Relaxed structures from a DFT study of interstitial Al at the Si core of the basal 90° Shockley partial in SiC (P63mc)

They can include metastable forms and reference structures, such as a clean host or a free molecule. Learned potentials proposed many of the starting structures, and made any amorphous part.

The defect in the dipole's cell (AlC448Si448, net moment 1 μB), relaxed in r2SCAN:
897
Lattice="19.5527 -20.1928 -1.5565 17.7566 20.1928 1.5522 0 0 12.3107" pbc="T T T"
Si 8.971 -2.387 -0.184
C 8.889 -5.506 -0.063
Si 30.478 -2.117 -0.071
C 17.59 -17.963 -0.018
Si 19.379 -17.338 -0.012
C 19.459 -15.445 -0.013
Si 15.944 -14.794 -0.014
Si 21.247 -14.818 -0.013
C 15.971 -12.905 -0.013
C 21.286 -12.915 -0.013
Si 14.207 -12.276 -0.014
Si 19.514 -12.284 -0.013
Si 24.854 -12.303 -0.02
C 14.203 -10.403 -0.014
C 19.52 -10.392 -0.012
C 24.867 -10.391 -0.013
Si 12.427 -9.793 -0.015
Si 17.741 -9.764 -0.011
Si 28.44 -9.766 -0.019
Si 23.085 -9.747 -0.011
C 12.408 -7.92 -0.02
C 17.715 -7.872 -0.01
C 23.077 -7.837 -0.007
C 28.458 -7.844 -0.017
Si 8.882 -7.356 -0.036
Si 14.166 -7.284 -0.012
Si 19.484 -7.238 -0.007
Si 24.861 -7.189 -0.004
Si 30.252 -7.218 -0.025
C 14.122 -5.408 -0.008
C 19.423 -5.349 -0.005
C 24.831 -5.274 0.005
C 30.297 -5.306 -0.036
Si 10.641 -4.888 -0.019
Si 5.415 -4.812 -0.022
Si 15.864 -4.748 -0.005
Si 21.185 -4.698 -0.006
Si 32.117 -4.697 -0.023
Si 26.639 -4.638 0.032
C 10.648 -3.057 -0.008
C 5.498 -2.926 -0.019
C 15.756 -2.857 0.002
C 21.021 -2.804 -0.03
C 32.241 -2.792 -0.042
Si 13.974 -2.254 0.004
Si 3.801 -2.236 0.01
Si 19.221 -2.193 -0.014
C 13.768 -0.366 0.028
C 19.013 -0.307 -0.007
C 24.22 -0.257 -0.022
C 36.029 -0.301 -0.011
C 26.615 -2.715 0.105
Si 24.636 -2.105 0.057
C 4.062 -0.343 0.07
Si 5.936 0.246 0.122
Si 11.978 0.23 0.071
Si 27.185 0.539 0.341
Si 9.399 0.205 1.202
C 8.073 -3.029 1.364
C 8.962 2.097 1.413
C 20.24 -17.976 1.53
C 22.123 -15.461 1.528
C 16.811 -15.431 1.524
Si 18.589 -14.805 1.525
Si 23.922 -14.845 1.521
C 13.326 -12.884 1.525
C 18.625 -12.91 1.526
C 23.955 -12.933 1.521
Si 16.857 -12.28 1.525
Si 22.181 -12.288 1.525
C 11.547 -10.414 1.525
C 16.858 -10.398 1.526
C 22.192 -10.386 1.528
C 27.543 -10.406 1.521
Si 9.771 -9.811 1.522
Si 15.082 -9.777 1.526
Si 20.407 -9.758 1.528
Si 25.763 -9.746 1.526
C 9.763 -7.946 1.51
C 15.058 -7.895 1.525
C 20.386 -7.86 1.531
C 25.771 -7.822 1.531
Si 11.527 -7.327 1.525
Si 16.818 -7.256 1.529
Si 22.162 -7.219 1.533
Si 27.57 -7.202 1.525
C 6.26 -5.457 1.515
C 11.504 -5.467 1.529
C 16.761 -5.371 1.533
C 22.105 -5.33 1.537
C 27.602 -5.303 1.523
Si 8.031 -4.878 1.457
Si 13.235 -4.788 1.53
Si 18.512 -4.723 1.534
Si 23.877 -4.661 1.54
Si 29.44 -4.683 1.519
C 2.902 -2.87 1.54
C 13.158 -2.897 1.543
C 18.384 -2.829 1.535
C 23.622 -2.789 1.48
C 29.651 -2.789 1.474
Si 6.376 -2.357 1.525
Si 11.389 -2.311 1.526
Si 16.587 -2.213 1.543
Si 21.839 -2.162 1.512
Si 27.912 -2.207 1.516
Si 33.164 -2.176 1.517
C 1.357 -0.314 1.548
C 21.616 -0.273 1.531
C 33.384 -0.281 1.493
Si 19.837 0.341 1.535
Si 35.182 0.339 1.519
Si 29.97 0.39 1.506
Si 25.059 0.508 1.458
C 3.358 2.198 1.549
C 19.688 2.234 1.541
C 30.097 2.285 1.549
Si 5.184 2.801 1.543
Si 10.745 2.759 1.516
Si 16.135 2.826 1.547
Si 21.426 2.894 1.538
Si 31.872 2.894 1.537
C 5.25 4.702 1.535
C 10.683 4.661 1.531
C 16.057 4.716 1.543
C 21.376 4.772 1.539
C 31.926 4.779 1.539
Si 7.056 5.312 1.508
Si 12.464 5.317 1.54
Si 17.827 5.361 1.543
Si 23.134 5.409 1.548
Si 28.424 5.454 1.542
C 7.078 7.233 1.526
C 12.443 7.226 1.541
C 17.794 7.255 1.543
C 23.114 7.286 1.545
C 28.424 7.318 1.54
Si 10.655 7.853 1.537
Si 16.011 7.872 1.543
Si 21.337 7.891 1.543
Si 26.648 7.912 1.545
C 10.664 9.768 1.54
C 16.01 9.766 1.543
C 21.329 9.768 1.542
C 26.643 9.772 1.537
Si 14.234 10.4 1.543
Si 19.56 10.398 1.543
Si 24.867 10.381 1.539
C 24.866 12.249 1.534
C 14.263 12.306 1.544
C 19.577 12.288 1.544
Si 16.051 12.929 1.545
Si 21.352 12.899 1.541
C 16.114 14.823 1.546
C 21.397 14.781 1.542
Si 17.908 15.45 1.547
Si 16.284 17.995 1.546
C 11.146 -0.421 1.593
C 16.364 -0.327 1.559
Si 3.161 0.306 1.566
Si 14.549 0.287 1.584
C 14.366 2.18 1.551
C 24.906 2.376 1.565
Si 26.655 2.985 1.588
C 26.661 4.842 1.568
C 18.028 17.347 1.552
C 28.2 -0.262 1.701
C 6.747 -0.521 1.757
C 8.276 -0.527 2.473
Si 8.807 -2.358 2.906
Al 26.192 -1.175 2.912
Si 8.882 -7.343 3.045
C 8.878 -5.482 3.02
Si 10.616 -4.833 3.049
C 30.849 -0.254 3.01
Si 32.592 0.361 3.047
Si 7.94 2.722 2.971
C 7.953 4.645 3.026
C 17.586 -17.962 3.063
Si 19.376 -17.337 3.067
C 19.457 -15.444 3.065
Si 15.953 -14.782 3.064
Si 21.245 -14.817 3.065
C 15.977 -12.898 3.065
C 21.284 -12.915 3.064
Si 14.208 -12.279 3.066
Si 19.512 -12.284 3.065
Si 24.857 -12.305 3.058
C 14.205 -10.407 3.066
C 19.519 -10.394 3.067
C 24.87 -10.393 3.063
Si 12.43 -9.798 3.063
Si 17.739 -9.766 3.067
Si 28.439 -9.763 3.064
Si 23.089 -9.744 3.066
C 12.414 -7.93 3.059
C 17.713 -7.874 3.068
C 23.084 -7.829 3.069
C 28.456 -7.839 3.073
Si 14.168 -7.285 3.063
Si 19.481 -7.24 3.07
Si 24.871 -7.169 3.069
Si 30.25 -7.217 3.074
C 14.125 -5.408 3.065
C 19.418 -5.352 3.074
C 30.296 -5.3 3.083
C 24.859 -5.233 3.071
Si 5.415 -4.818 3.064
Si 15.864 -4.745 3.073
Si 21.18 -4.706 3.074
Si 32.123 -4.704 3.073
Si 26.723 -4.626 3.066
C 5.503 -2.94 3.072
C 10.572 -2.938 3.057
C 15.753 -2.852 3.081
C 21.028 -2.811 3.078
C 27.169 -2.849 3.074
C 32.25 -2.809 3.078
Si 3.795 -2.246 3.079
Si 13.966 -2.247 3.087
Si 19.221 -2.191 3.08
Si 30.502 -2.126 3.068
Si 24.144 -2.001 3.065
C 13.682 -0.365 3.142
C 3.979 -0.347 3.108
C 19.002 -0.304 3.079
C 36.019 -0.3 3.071
C 24.116 -0.092 3.073
Si 5.769 0.243 3.145
Si 0.518 0.325 3.091
Si 17.212 0.317 3.089
Si 22.377 0.441 3.08
C 6.069 2.134 3.066
C 11.652 2.121 3.087
C 17.045 2.21 3.085
C 22.274 2.312 3.087
C 32.723 2.255 3.071
C 27.537 2.387 3.133
Si 2.494 2.836 3.091
Si 13.441 2.784 3.091
Si 18.797 2.853 3.083
Si 24.027 2.933 3.093
Si 34.497 2.873 3.073
Si 29.292 3.005 3.082
C 13.37 4.683 3.081
C 18.726 4.739 3.083
C 24.014 4.805 3.098
C 29.303 4.851 3.077
Si 9.756 5.281 3.065
Si 15.149 5.338 3.084
Si 20.485 5.386 3.084
Si 25.771 5.441 3.1
Si 31.074 5.436 3.077
C 9.758 7.21 3.075
C 15.12 7.241 3.082
C 20.457 7.271 3.083
C 25.765 7.307 3.088
Si 7.978 7.866 3.069
Si 13.333 7.86 3.082
Si 18.678 7.883 3.082
Si 23.99 7.904 3.084
Si 29.309 7.915 3.079
C 13.337 9.766 3.082
C 18.673 9.769 3.082
C 23.983 9.769 3.079
Si 11.559 10.415 3.08
Si 16.901 10.401 3.082
Si 22.212 10.391 3.08
C 11.582 12.337 3.082
C 16.927 12.298 3.083
C 22.22 12.271 3.08
Si 13.38 12.947 3.081
Si 18.707 12.919 3.083
Si 23.992 12.867 3.073
C 13.436 14.848 3.081
C 18.766 14.809 3.085
Si 20.549 15.429 3.083
Si 15.246 15.466 3.084
C 15.366 17.364 3.084
Si 18.929 17.982 3.092
Si 11.808 0.22 3.188
Si 27.932 0.609 3.427
Si 8.338 0.215 4.293
C 8.059 -3.008 4.496
Si 30.009 0.528 4.477
C 8.792 2.083 4.503
C 20.239 -17.975 4.605
Si 22.044 -17.354 4.609
C 22.122 -15.459 4.602
C 16.808 -15.433 4.603
Si 18.588 -14.806 4.605
Si 23.921 -14.843 4.596
C 13.32 -12.895 4.604
C 18.624 -12.911 4.605
C 23.955 -12.932 4.596
Si 16.857 -12.281 4.605
Si 22.18 -12.288 4.601
C 11.548 -10.415 4.602
C 16.858 -10.398 4.606
C 22.192 -10.386 4.603
C 27.542 -10.408 4.6
Si 9.772 -9.812 4.597
Si 15.082 -9.776 4.604
Si 20.408 -9.757 4.605
Si 25.763 -9.746 4.601
C 9.764 -7.949 4.583
C 15.057 -7.893 4.604
C 20.388 -7.858 4.607
C 25.768 -7.82 4.607
Si 11.526 -7.325 4.589
Si 16.817 -7.256 4.607
Si 22.164 -7.217 4.607
Si 27.563 -7.192 4.62
C 6.261 -5.463 4.596
C 11.503 -5.461 4.582
C 16.76 -5.371 4.612
C 22.111 -5.326 4.61
C 27.572 -5.278 4.641
Si 8.022 -4.869 4.556
Si 13.242 -4.799 4.604
Si 18.511 -4.723 4.614
Si 23.887 -4.659 4.608
Si 29.386 -4.631 4.615
C 2.905 -2.864 4.62
C 13.172 -2.919 4.615
C 18.382 -2.829 4.622
Si 11.408 -2.364 4.627
Si 6.38 -2.298 4.608
Si 16.587 -2.214 4.622
Si 21.846 -2.161 4.639
Si 33.175 -2.177 4.613
C 1.372 -0.314 4.639
C 16.378 -0.327 4.63
C 21.59 -0.276 4.616
C 33.387 -0.282 4.604
Si 14.575 0.289 4.644
Si 19.82 0.34 4.627
Si 35.181 0.34 4.614
Si 24.977 0.452 4.617
C 3.373 2.193 4.633
C 14.381 2.183 4.626
C 19.681 2.234 4.628
C 24.93 2.319 4.633
C 30.151 2.382 4.613
Si 10.676 2.687 4.599
Si 5.205 2.787 4.627
Si 16.142 2.829 4.625
Si 21.417 2.897 4.628
Si 31.903 2.935 4.613
C 10.65 4.622 4.611
C 5.257 4.692 4.614
C 16.061 4.718 4.622
C 21.372 4.774 4.631
C 26.657 4.83 4.641
C 31.943 4.806 4.615
Si 7.063 5.299 4.587
Si 12.447 5.297 4.617
Si 17.829 5.362 4.624
Si 23.126 5.422 4.628
Si 28.422 5.443 4.625
C 7.081 7.226 4.604
C 12.435 7.216 4.618
C 17.796 7.256 4.622
C 23.109 7.294 4.624
C 28.424 7.311 4.62
Si 10.653 7.854 4.614
Si 16.012 7.872 4.621
Si 21.334 7.894 4.623
Si 26.648 7.91 4.623
C 10.663 9.77 4.618
C 16.01 9.767 4.621
C 21.328 9.77 4.62
C 26.642 9.77 4.614
Si 14.234 10.403 4.62
Si 19.558 10.399 4.621
Si 24.868 10.383 4.616
C 14.262 12.31 4.622
C 19.576 12.288 4.621
C 24.868 12.253 4.611
Si 16.051 12.93 4.622
Si 21.351 12.899 4.619
C 16.113 14.824 4.624
C 21.396 14.779 4.62
Si 17.908 15.452 4.625
C 18.026 17.35 4.63
Si 16.281 17.996 4.627
C 23.656 -2.78 4.674
C 29.5 -2.654 4.656
Si 27.619 -2.189 4.716
C 6.594 -0.401 4.686
C 26.838 -0.277 4.667
Si 3.189 0.302 4.665
Si 26.658 2.973 4.661
C 11.015 -0.534 4.837
C 9.476 -0.555 5.514
Si 8.971 -2.386 5.971
C 17.589 -17.963 6.139
Si 19.379 -17.338 6.144
C 19.459 -15.445 6.143
Si 15.94 -14.796 6.141
Si 21.247 -14.818 6.143
C 15.97 -12.906 6.142
C 21.285 -12.915 6.141
Si 14.204 -12.278 6.141
Si 19.513 -12.284 6.143
Si 24.854 -12.303 6.135
C 14.202 -10.405 6.141
C 19.52 -10.393 6.144
C 24.867 -10.391 6.14
Si 12.427 -9.794 6.14
Si 17.741 -9.764 6.144
Si 28.439 -9.765 6.142
Si 23.085 -9.748 6.143
C 12.408 -7.92 6.136
C 17.715 -7.873 6.146
C 23.076 -7.837 6.146
Si 8.882 -7.356 6.12
Si 14.166 -7.284 6.143
Si 19.484 -7.238 6.147
Si 24.86 -7.191 6.146
Si 30.252 -7.217 6.142
C 8.889 -5.506 6.092
C 14.122 -5.408 6.148
C 30.295 -5.302 6.142
Si 10.641 -4.888 6.136
Si 5.415 -4.812 6.133
Si 32.115 -4.698 6.149
C 10.648 -3.057 6.146
C 5.498 -2.926 6.135
Si 24.621 -2.115 6.148
C 24.19 -0.256 6.118
C 36.03 -0.302 6.147
C 30.683 -0.22 6.083
Si 22.434 0.362 6.139
Si 32.527 0.372 6.124
C 11.678 2.122 6.143
Si 7.95 2.726 6.09
C 7.956 4.648 6.125
Si 9.756 5.285 6.144
Si 7.978 7.866 6.146
C 28.458 -7.843 6.152
C 19.422 -5.35 6.151
C 24.83 -5.275 6.151
Si 15.864 -4.748 6.152
Si 21.184 -4.7 6.153
Si 26.633 -4.638 6.178
C 15.756 -2.856 6.162
C 21.021 -2.806 6.178
C 32.233 -2.792 6.154
C 26.6 -2.699 6.214
Si 13.974 -2.253 6.162
Si 3.801 -2.236 6.164
Si 19.218 -2.193 6.171
Si 30.469 -2.116 6.16
C 13.768 -0.365 6.186
C 4.062 -0.343 6.225
C 19.004 -0.307 6.176
Si 11.978 0.23 6.228
Si 0.514 0.326 6.165
Si 17.204 0.315 6.179
C 6.1 2.144 6.182
C 17.044 2.209 6.17
C 22.322 2.259 6.153
C 27.505 2.322 6.198
C 32.71 2.257 6.151
Si 13.453 2.796 6.156
Si 18.798 2.85 6.169
Si 24.042 2.948 6.163
Si 29.266 2.934 6.164
Si 34.492 2.87 6.155
C 13.375 4.69 6.157
C 18.726 4.737 6.166
C 24.017 4.81 6.162
C 29.288 4.808 6.161
Si 15.152 5.341 6.159
Si 20.486 5.385 6.169
Si 25.776 5.439 6.176
Si 31.062 5.419 6.155
C 9.758 7.212 6.152
C 15.122 7.242 6.159
C 20.457 7.271 6.165
C 25.767 7.305 6.164
Si 13.334 7.859 6.156
Si 18.678 7.883 6.162
Si 23.99 7.902 6.162
Si 29.308 7.915 6.157
C 13.338 9.764 6.158
C 18.673 9.769 6.16
C 23.984 9.768 6.157
Si 11.561 10.41 6.159
Si 16.901 10.401 6.16
Si 22.212 10.391 6.158
C 11.588 12.326 6.163
C 16.926 12.298 6.161
C 22.22 12.27 6.157
Si 13.383 12.944 6.164
Si 18.707 12.92 6.161
Si 23.993 12.865 6.152
C 13.443 14.843 6.168
C 18.766 14.81 6.163
Si 20.55 15.431 6.162
Si 15.249 15.464 6.166
C 15.372 17.363 6.17
Si 18.931 17.982 6.173
Si 5.936 0.246 6.277
Si 27.132 0.508 6.488
Si 9.399 0.205 7.357
C 8.073 -3.029 7.518
Si 8.031 -4.878 7.612
Si 25.053 0.527 7.565
C 8.961 2.097 7.568
C 20.241 -17.976 7.686
C 22.123 -15.461 7.683
C 16.809 -15.432 7.679
Si 18.588 -14.805 7.68
Si 23.922 -14.845 7.676
C 13.325 -12.887 7.681
C 18.624 -12.91 7.681
C 23.955 -12.933 7.676
Si 16.857 -12.281 7.68
Si 22.18 -12.289 7.68
C 11.547 -10.416 7.679
C 16.858 -10.398 7.681
C 22.192 -10.388 7.682
C 27.542 -10.409 7.678
Si 9.771 -9.812 7.677
Si 15.082 -9.778 7.681
Si 20.408 -9.756 7.683
Si 25.763 -9.749 7.68
C 9.763 -7.947 7.666
C 15.058 -7.895 7.681
C 20.39 -7.856 7.686
C 25.767 -7.825 7.685
Si 11.526 -7.328 7.68
Si 16.818 -7.256 7.685
Si 22.167 -7.217 7.686
Si 27.56 -7.192 7.689
C 6.26 -5.457 7.67
C 11.504 -5.467 7.684
C 16.761 -5.372 7.69
C 22.115 -5.321 7.689
C 27.572 -5.272 7.701
Si 13.234 -4.788 7.686
Si 18.513 -4.724 7.692
Si 23.892 -4.668 7.691
Si 29.407 -4.665 7.687
C 2.905 -2.87 7.695
C 13.155 -2.898 7.698
C 18.379 -2.832 7.706
C 23.776 -2.772 7.693
C 29.486 -2.765 7.688
Si 6.377 -2.357 7.68
Si 11.387 -2.311 7.681
Si 16.584 -2.215 7.706
Si 21.918 -2.169 7.695
Si 33.163 -2.177 7.688
C 11.145 -0.421 7.748
C 1.359 -0.314 7.703
C 16.362 -0.329 7.724
C 21.666 -0.286 7.702
C 33.386 -0.282 7.655
Si 3.162 0.306 7.721
Si 14.548 0.286 7.744
Si 19.864 0.333 7.707
Si 35.183 0.338 7.678
Si 29.937 0.391 7.667
C 3.359 2.198 7.704
C 14.366 2.18 7.709
C 19.707 2.227 7.703
C 30.083 2.283 7.704
C 24.902 2.379 7.704
Si 5.185 2.801 7.698
Si 10.744 2.759 7.671
Si 16.136 2.825 7.707
Si 21.451 2.871 7.703
Si 31.861 2.892 7.693
Si 26.658 2.974 7.746
C 5.25 4.702 7.69
C 10.683 4.661 7.686
C 16.057 4.716 7.701
C 21.385 4.755 7.704
C 26.663 4.832 7.719
C 31.921 4.776 7.694
Si 7.056 5.312 7.663
Si 12.464 5.317 7.696
Si 17.827 5.36 7.702
Si 23.137 5.407 7.71
Si 28.423 5.449 7.698
C 7.078 7.233 7.682
C 12.443 7.227 7.696
C 17.794 7.255 7.7
C 23.114 7.284 7.703
C 28.424 7.314 7.694
Si 10.655 7.853 7.693
Si 16.01 7.872 7.699
Si 21.338 7.892 7.702
Si 26.649 7.911 7.7
C 10.663 9.769 7.697
C 16.01 9.765 7.699
C 21.33 9.768 7.698
C 26.643 9.772 7.692
Si 14.234 10.4 7.699
Si 19.56 10.398 7.699
Si 24.867 10.381 7.695
C 24.867 12.248 7.69
C 14.263 12.306 7.701
C 19.578 12.288 7.699
Si 16.051 12.928 7.701
Si 21.352 12.899 7.696
C 16.115 14.823 7.704
C 21.397 14.781 7.697
Si 17.909 15.45 7.704
C 18.028 17.347 7.71
Si 16.285 17.995 7.708
Si 27.683 -2.106 7.754
C 28.157 -0.246 7.846
C 6.747 -0.521 7.912
C 8.276 -0.527 8.628
Si 8.807 -2.358 9.062
Si 7.939 2.722 9.127
C 17.585 -17.962 9.216
Si 19.375 -17.337 9.221
C 19.457 -15.444 9.22
Si 15.952 -14.782 9.219
Si 21.245 -14.817 9.22
C 15.977 -12.898 9.22
C 21.284 -12.915 9.219
Si 14.208 -12.279 9.221
Si 19.512 -12.283 9.22
Si 24.856 -12.306 9.213
C 14.205 -10.407 9.22
C 19.52 -10.392 9.222
C 24.869 -10.393 9.219
Si 12.43 -9.798 9.218
Si 17.74 -9.765 9.222
Si 28.437 -9.762 9.219
Si 23.086 -9.749 9.222
C 12.414 -7.93 9.214
C 17.716 -7.872 9.223
C 23.077 -7.837 9.225
C 28.453 -7.835 9.227
Si 8.882 -7.343 9.2
Si 14.168 -7.286 9.218
Si 19.486 -7.237 9.225
Si 24.862 -7.193 9.225
Si 30.248 -7.213 9.229
C 8.877 -5.482 9.175
C 14.123 -5.409 9.22
C 19.428 -5.347 9.229
C 24.835 -5.282 9.227
C 30.284 -5.296 9.236
Si 5.415 -4.818 9.219
Si 10.615 -4.833 9.205
Si 15.862 -4.747 9.228
Si 21.194 -4.701 9.231
Si 32.112 -4.702 9.227
Si 26.632 -4.626 9.229
C 5.504 -2.94 9.227
C 10.57 -2.938 9.212
C 15.745 -2.855 9.237
C 21.068 -2.809 9.235
C 32.215 -2.805 9.229
C 26.584 -2.692 9.226
Si 3.796 -2.246 9.234
Si 13.961 -2.248 9.243
Si 19.243 -2.196 9.236
Si 24.68 -2.117 9.209
Si 30.44 -2.12 9.222
C 19.024 -0.312 9.238
C 30.832 -0.253 9.158
C 36.023 -0.3 9.226
C 24.402 -0.234 9.171
Si 0.521 0.325 9.246
Si 17.224 0.314 9.247
Si 22.537 0.363 9.218
Si 32.579 0.359 9.2
C 6.069 2.134 9.221
C 11.651 2.121 9.242
C 17.055 2.208 9.241
C 22.343 2.251 9.242
C 32.716 2.254 9.225
Si 2.494 2.836 9.246
Si 13.439 2.784 9.247
Si 18.809 2.848 9.24
Si 34.492 2.872 9.227
Si 29.275 2.991 9.241
C 7.952 4.644 9.181
C 13.369 4.683 9.237
C 18.73 4.735 9.239
C 29.298 4.843 9.233
Si 9.756 5.281 9.22
Si 15.148 5.338 9.239
Si 20.491 5.378 9.241
Si 31.069 5.432 9.233
C 9.757 7.209 9.23
C 15.119 7.241 9.238
C 20.459 7.266 9.239
C 25.768 7.304 9.242
Si 7.978 7.865 9.225
Si 13.332 7.86 9.237
Si 18.68 7.881 9.238
Si 23.992 7.901 9.241
Si 29.309 7.914 9.234
C 13.337 9.765 9.238
C 18.675 9.767 9.237
C 23.984 9.768 9.235
Si 11.559 10.414 9.237
Si 16.902 10.399 9.237
Si 22.213 10.391 9.236
C 11.584 12.336 9.242
C 16.928 12.297 9.238
C 22.22 12.271 9.235
Si 13.381 12.945 9.24
Si 18.708 12.918 9.238
Si 23.993 12.868 9.228
C 13.438 14.845 9.243
C 18.768 14.808 9.24
Si 20.551 15.428 9.238
Si 15.246 15.465 9.243
C 15.367 17.364 9.247
Si 18.932 17.981 9.248
C 13.677 -0.366 9.298
C 3.979 -0.347 9.264
Si 5.769 0.243 9.3
Si 11.806 0.22 9.344
C 27.524 2.364 9.293
Si 24.064 2.925 9.262
C 24.025 4.797 9.256
Si 25.78 5.436 9.257
Si 27.874 0.548 9.577
Si 8.338 0.215 10.449
Si 29.979 0.531 10.616
C 9.764 -7.949 10.738
Si 11.525 -7.326 10.744
C 11.502 -5.461 10.738
Si 8.022 -4.869 10.711
C 8.059 -3.008 10.652
Si 33.178 -2.178 10.748
C 21.68 -0.285 10.75
C 33.387 -0.282 10.75
C 8.792 2.083 10.658
Si 7.063 5.298 10.743
C 20.238 -17.975 10.759
Si 22.043 -17.354 10.764
C 22.122 -15.459 10.757
C 16.809 -15.433 10.758
Si 18.588 -14.806 10.76
Si 23.921 -14.843 10.751
C 13.323 -12.891 10.76
C 18.624 -12.91 10.76
C 23.955 -12.932 10.752
Si 16.857 -12.28 10.76
Si 22.18 -12.288 10.757
C 11.548 -10.415 10.757
C 16.858 -10.397 10.761
C 22.192 -10.388 10.76
C 27.541 -10.41 10.753
Si 9.772 -9.812 10.752
Si 15.082 -9.776 10.759
Si 20.409 -9.755 10.761
Si 25.763 -9.748 10.759
C 15.057 -7.893 10.759
C 20.392 -7.854 10.764
C 25.766 -7.823 10.765
Si 16.818 -7.256 10.762
Si 22.17 -7.214 10.766
Si 27.556 -7.183 10.765
C 6.261 -5.463 10.752
C 16.76 -5.372 10.766
C 22.123 -5.315 10.769
C 27.552 -5.252 10.775
Si 13.24 -4.8 10.76
Si 18.513 -4.724 10.767
Si 23.906 -4.658 10.77
Si 29.362 -4.615 10.761
C 2.907 -2.864 10.775
C 13.169 -2.92 10.771
C 18.378 -2.833 10.764
C 23.814 -2.756 10.771
C 29.375 -2.64 10.757
Si 11.406 -2.364 10.782
Si 6.38 -2.298 10.763
Si 16.585 -2.216 10.771
Si 21.935 -2.165 10.769
Si 27.395 -2.075 10.824
C 6.594 -0.401 10.842
C 1.373 -0.314 10.794
C 16.378 -0.33 10.78
Si 3.189 0.302 10.821
Si 14.574 0.288 10.796
Si 19.871 0.332 10.765
Si 35.18 0.34 10.765
Si 25.113 0.384 10.782
C 3.373 2.193 10.788
C 14.382 2.182 10.779
C 19.705 2.226 10.777
C 24.953 2.282 10.795
C 30.144 2.382 10.767
Si 10.675 2.687 10.755
Si 5.205 2.786 10.782
Si 16.144 2.828 10.777
Si 21.45 2.869 10.78
Si 31.896 2.933 10.766
Si 26.667 2.967 10.825
C 10.65 4.621 10.766
C 5.257 4.692 10.77
C 16.061 4.717 10.776
C 21.384 4.755 10.778
C 26.661 4.828 10.799
C 31.942 4.805 10.77
Si 12.446 5.297 10.772
Si 17.829 5.361 10.776
Si 23.135 5.413 10.784
Si 28.425 5.442 10.783
C 7.08 7.224 10.759
C 12.434 7.216 10.773
C 17.795 7.255 10.776
C 23.112 7.288 10.779
C 28.425 7.31 10.776
Si 10.652 7.854 10.77
Si 16.012 7.872 10.775
Si 21.337 7.893 10.776
Si 26.65 7.909 10.779
C 10.661 9.77 10.773
C 16.011 9.765 10.776
C 21.329 9.769 10.774
C 26.643 9.769 10.769
Si 14.236 10.402 10.775
Si 19.56 10.398 10.776
Si 24.869 10.383 10.772
C 14.265 12.307 10.776
C 19.577 12.287 10.777
C 24.868 12.253 10.766
Si 16.053 12.928 10.777
Si 21.352 12.898 10.775
C 16.117 14.822 10.778
C 21.397 14.779 10.776
Si 17.911 15.451 10.78
C 18.032 17.349 10.785
Si 16.288 17.995 10.781
C 26.894 -0.248 10.939
C 11.013 -0.534 10.992
C 9.475 -0.555 11.67
C 30.685 -0.221 12.215
Si 7.95 2.726 12.246
Si 0.514 0.326 12.319
Si 17.21 0.315 12.32
Si 22.466 0.36 12.307
Si 32.527 0.372 12.268
C 6.1 2.143 12.338
C 11.678 2.122 12.297
C 17.045 2.209 12.318
C 22.329 2.257 12.321
C 32.711 2.257 12.303
Si 13.453 2.796 12.309
Si 18.801 2.849 12.313
Si 24.058 2.926 12.321
Si 29.276 2.947 12.321
Si 34.492 2.87 12.308
C 7.956 4.648 12.281
C 13.374 4.69 12.312
C 18.727 4.736 12.314
C 24.022 4.799 12.317
C 29.297 4.819 12.32
Si 9.756 5.285 12.3
Si 15.152 5.341 12.313
Si 20.487 5.384 12.312
Si 25.777 5.438 12.332
Si 31.066 5.424 12.311
C 9.758 7.211 12.307
C 15.122 7.241 12.314
C 20.457 7.27 12.313
C 25.767 7.305 12.319
Si 7.978 7.865 12.301
Si 13.334 7.859 12.311
Si 18.679 7.883 12.315
Si 23.991 7.902 12.317
Si 29.31 7.916 12.312
C 13.339 9.763 12.312
C 18.674 9.768 12.315
C 23.984 9.769 12.311
Si 11.562 10.409 12.312
Si 16.902 10.4 12.315
Si 22.212 10.391 12.313
C 11.59 12.323 12.313
C 16.927 12.297 12.316
C 22.22 12.27 12.312
Si 13.384 12.942 12.315
Si 18.708 12.919 12.316
Si 23.993 12.865 12.307
C 13.445 14.841 12.314
C 18.767 14.809 12.318
Si 20.551 15.431 12.317
Si 15.25 15.464 12.316
C 15.376 17.362 12.314
Si 18.933 17.982 12.328
C 27.525 2.358 12.372
